Relaxed crystal structures

HfNb4O8 (P63/mmc), relaxed in r2SCAN:
{"group": "P6_3/mmc", "cell": {"a": 5.828, "c": 10.696}, "sites": [["Hf", "2a", 0, 0, 0], ["Nb", "2c", "1/3", "2/3", 0.25], ["Nb", "6h", 0.1705, 0.341, 0.75], ["O", "12k", 0.1617, 0.3234, 0.1256], ["O", "4f", "2/3", "1/3", 0.1339]]}

ScNb3O6 (P6322), relaxed in HSEsol:
{"group": "P6_322", "cell": {"a": 4.988, "c": 10.686}, "sites": [["Sc", "2c", "1/3", "2/3", 0.25], ["Nb", "6g", 0.3309, 0, 0], ["O", "12i", 0.3347, 0.3451, 0.1206]]}

ScNb3O6 (R-3), relaxed in r2SCAN:
{"group": "R-3", "cell": {"a": 8.178, "c": 14.156}, "sites": [["Sc", "6c", 0, 0, 0.2796], ["Nb", "18f", 0.2195, 0.1951, 0.0791], ["O", "18f", 0.4111, 0.1661, -0.0038], ["O", "18f", 0.7937, 0.8192, 0.173]]}

ScNb3O6 (P63/mcm), relaxed in r2SCAN:
{"group": "P6_3/mcm", "cell": {"a": 5.044, "c": 10.772}, "sites": [["Sc", "2b", 0, 0, 0], ["Nb", "6g", 0.6615, 0, 0.25], ["O", "12k", 0.3213, 0, 0.1288]]}
